Relaxed structures from a DFT study of Ag on Al's site at the coherent twin boundary on (111) in Al (Fm-3m)

They can include metastable forms, forms that only their symmetry keeps from distorting, and reference structures, such as a clean host or a free molecule. Many lattices were held, and may come from another functional. Learned potentials proposed many of the starting structures, and made any amorphous part.

A periodic cell with the fault and a point defect at one site (1 Ag and 191 Al atoms), relaxed in r2SCAN:
192
Lattice="8.4618 -4.8854 0 0 9.7708 0 0 0 36.9409" pbc="T T T"
Al 5.637 -3.254 2.265
Al 1.414 -0.816 2.271
Al 4.228 -0.814 2.262
Al 7.053 -0.817 2.262
Al 0 1.633 2.271
Al 2.825 1.631 2.265
Al 5.643 1.631 2.262
Al 1.409 4.069 2.262
Al 4.234 4.071 2.262
Al 7.048 4.069 2.271
Al 0 6.509 2.265
Al 2.819 6.517 2.262
Al 7.052 -4.072 4.568
Al 2.823 -1.63 4.576
Al 5.643 -1.629 4.572
Al 1.409 0.814 4.568
Al 4.23 0.813 4.572
Al 7.051 0.816 4.572
Al 0 3.26 4.576
Al 2.819 3.257 4.572
Al 5.639 3.256 4.576
Al 1.411 5.701 4.572
Al 4.232 5.698 4.572
Al 0 8.143 4.568
Al 4.232 -2.443 6.875
Al 7.051 -2.442 6.875
Al 0 0 6.873
Al 2.821 0 6.875
Al 5.641 0 6.876
Al 1.411 2.443 6.875
Al 4.23 2.442 6.875
Al 7.051 2.442 6.875
Al 0 4.887 6.875
Al 2.821 4.885 6.876
Al 5.64 4.886 6.875
Al 1.41 7.327 6.875
Al 5.642 -3.257 9.195
Al 1.411 -0.814 9.196
Al 4.23 -0.814 9.195
Al 7.052 -0.815 9.195
Al 0 1.629 9.196
Al 2.82 1.628 9.195
Al 5.641 1.629 9.195
Al 1.41 4.071 9.195
Al 4.231 4.071 9.195
Al 7.051 4.071 9.196
Al 0 6.514 9.195
Al 2.82 6.514 9.195
Al 4.231 -2.443 11.517
Al 7.052 -2.443 11.516
Al 0 0 11.516
Al 2.82 0 11.516
Al 5.641 0 11.517
Al 1.41 2.442 11.516
Al 4.231 2.443 11.517
Al 7.052 2.443 11.516
Al 0 4.885 11.517
Al 2.821 4.885 11.517
Al 5.642 4.885 11.516
Al 1.41 7.329 11.516
Al 7.052 -4.071 13.818
Al 2.819 -1.628 13.818
Al 5.641 -1.629 13.817
Al 1.41 0.814 13.818
Al 4.23 0.814 13.817
Al 7.052 0.815 13.817
Al 0 3.255 13.818
Al 2.82 3.256 13.817
Al 5.643 3.258 13.818
Al 1.41 5.7 13.817
Al 4.232 5.7 13.817
Al 0 8.143 13.818
Al 5.642 -3.257 16.124
Al 1.41 -0.814 16.124
Al 4.23 -0.815 16.123
Al 7.052 -0.814 16.123
Al 0 1.628 16.124
Al 2.82 1.628 16.124
Al 5.641 1.629 16.123
Al 1.41 4.071 16.123
Al 4.231 4.071 16.123
Al 7.052 4.072 16.124
Al 0 6.515 16.124
Al 2.821 6.514 16.123
Al 4.231 -2.443 18.427
Al 7.052 -2.444 18.427
Al 0 0 18.427
Al 2.819 0 18.427
Al 5.641 0 18.427
Al 1.41 2.442 18.427
Al 4.231 2.443 18.427
Al 7.052 2.444 18.427
Al 0 4.885 18.427
Al 2.821 4.885 18.427
Al 5.643 4.885 18.427
Al 1.41 7.329 18.427
Al 7.052 -4.072 20.73
Al 2.82 -1.628 20.73
Al 5.641 -1.629 20.73
Al 1.41 0.814 20.73
Al 4.23 0.815 20.73
Al 7.052 0.814 20.73
Al 0 3.256 20.73
Al 2.821 3.256 20.73
Al 5.642 3.257 20.73
Al 1.41 5.7 20.73
Al 4.231 5.7 20.73
Al 0 8.143 20.73
Al 5.643 -3.258 23.036
Al 1.41 -0.814 23.036
Al 4.23 -0.814 23.036
Al 7.052 -0.815 23.036
Al 0 1.628 23.036
Al 2.819 1.628 23.036
Al 5.641 1.629 23.036
Al 1.41 4.071 23.036
Al 4.232 4.071 23.036
Al 7.052 4.071 23.036
Al 0 6.516 23.036
Al 2.82 6.515 23.036
Al 4.231 -2.443 25.337
Al 7.052 -2.443 25.338
Al 0 0 25.338
Al 2.82 0 25.338
Al 5.641 0 25.337
Al 1.41 2.442 25.338
Al 4.231 2.443 25.337
Al 7.052 2.443 25.338
Al 0 4.886 25.337
Al 2.821 4.885 25.337
Al 5.642 4.885 25.338
Al 1.41 7.329 25.338
Al 7.051 -4.071 27.658
Al 2.82 -1.628 27.659
Al 5.641 -1.629 27.659
Al 1.411 0.814 27.658
Al 4.23 0.814 27.659
Al 7.052 0.815 27.659
Al 0 3.257 27.659
Al 2.82 3.257 27.659
Al 5.642 3.257 27.659
Al 1.41 5.7 27.659
Al 4.231 5.7 27.659
Al 0 8.142 27.658
Al 4.23 -2.442 29.979
Al 7.051 -2.442 29.979
Al 0 0 29.981
Al 2.821 0 29.979
Al 5.641 0 29.978
Al 1.41 2.443 29.979
Al 4.232 2.443 29.979
Al 7.051 2.442 29.979
Al 0 4.884 29.979
Al 2.821 4.885 29.978
Al 5.64 4.885 29.979
Al 1.411 7.328 29.979
Al 5.639 -3.256 32.278
Al 1.409 -0.814 32.286
Al 4.23 -0.813 32.282
Al 7.051 -0.816 32.282
Al 0 1.627 32.286
Al 2.823 1.63 32.278
Al 5.643 1.629 32.282
Al 1.411 4.069 32.282
Al 4.232 4.072 32.282
Al 7.052 4.072 32.286
Al 0 6.511 32.278
Al 2.819 6.514 32.282
Al 7.048 -4.069 34.583
Al 2.825 -1.631 34.589
Al 5.643 -1.631 34.592
Al 1.414 0.816 34.583
Al 4.228 0.814 34.592
Al 7.053 0.817 34.592
Al 0 3.262 34.589
Al 2.819 3.254 34.592
Al 5.637 3.254 34.589
Al 1.409 5.702 34.592
Al 4.234 5.7 34.592
Al 0 8.138 34.583
Al 4.231 -2.443 36.897
Al 7.048 -2.436 36.897
Ag 0 0 36.897
Al 2.828 0 36.897
Al 5.641 0 36.897
Al 1.414 2.449 36.897
Al 4.231 2.443 36.897
Al 7.048 2.436 36.897
Al 0 4.885 36.897
Al 2.821 4.885 36.897
Al 5.633 4.885 36.897
Al 1.414 7.321 36.897
